Relaxed crystal structures

LaNiAs2 (P4/nmm), relaxed in r2SCAN:
{"group": "P4/nmm", "origin": 2, "cell": {"a": 4.015, "c": 10.151}, "sites": [["La", "2c", 0.25, 0.25, 0.2409], ["Ni", "2b", 0.75, 0.25, 0.5], ["As", "2a", 0.75, 0.25, 0], ["As", "2c", 0.25, 0.25, 0.623]]}

LaNiAs2 (P21/m), no spin, relaxed in r2SCAN:
{"group": "P2_1/m", "cell": {"a": 4.066, "b": 4.028, "c": 10.085, "beta": 88.59}, "sites": [["La", "2e", 0.264, 0.25, 0.2467], ["Ni", "2e", 0.7534, 0.25, 0.5005], ["As", "2e", 0.8035, 0.25, 0.0039], ["As", "2e", 0.2448, 0.25, 0.6222]]}

BaLa4Ag5 (P4/mmm), relaxed in revTPSS:
{"group": "P4/mmm", "cell": {"a": 3.827, "c": 19.067}, "sites": [["Ba", "1a", 0, 0, 0], ["La", "2g", 0, 0, 0.2088], ["La", "2g", 0, 0, 0.4034], ["Ag", "1d", 0.5, 0.5, 0.5], ["Ag", "2h", 0.5, 0.5, 0.1196], ["Ag", "2h", 0.5, 0.5, 0.3038]]}

La2Ge2Si (C2/m), relaxed in r2SCAN:
{"group": "C2/m", "cell": {"a": 11.35, "b": 4.325, "c": 10.781, "beta": 110.82}, "sites": [["La", "4i", 0.0889, 0, 0.4016], ["La", "4i", 0.3005, 0, 0.8609], ["Ge", "4i", 0.0511, 0, 0.9147], ["Ge", "4i", 0.3456, 0, 0.3596], ["Si", "4i", 0.4452, 0, 0.1959]]}

La2Ge2Si (Cmcm), relaxed in r2SCAN:
{"group": "Cmcm", "cell": {"a": 4.528, "b": 25.794, "c": 4.19}, "sites": [["La", "4c", 0, 0.4329, 0.25], ["La", "4c", 0, 0.6999, 0.25], ["Si", "4c", 0, 0.0211, 0.25], ["Ge", "4c", 0, 0.1149, 0.25], ["Ge", "4c", 0, 0.8221, 0.25]]}
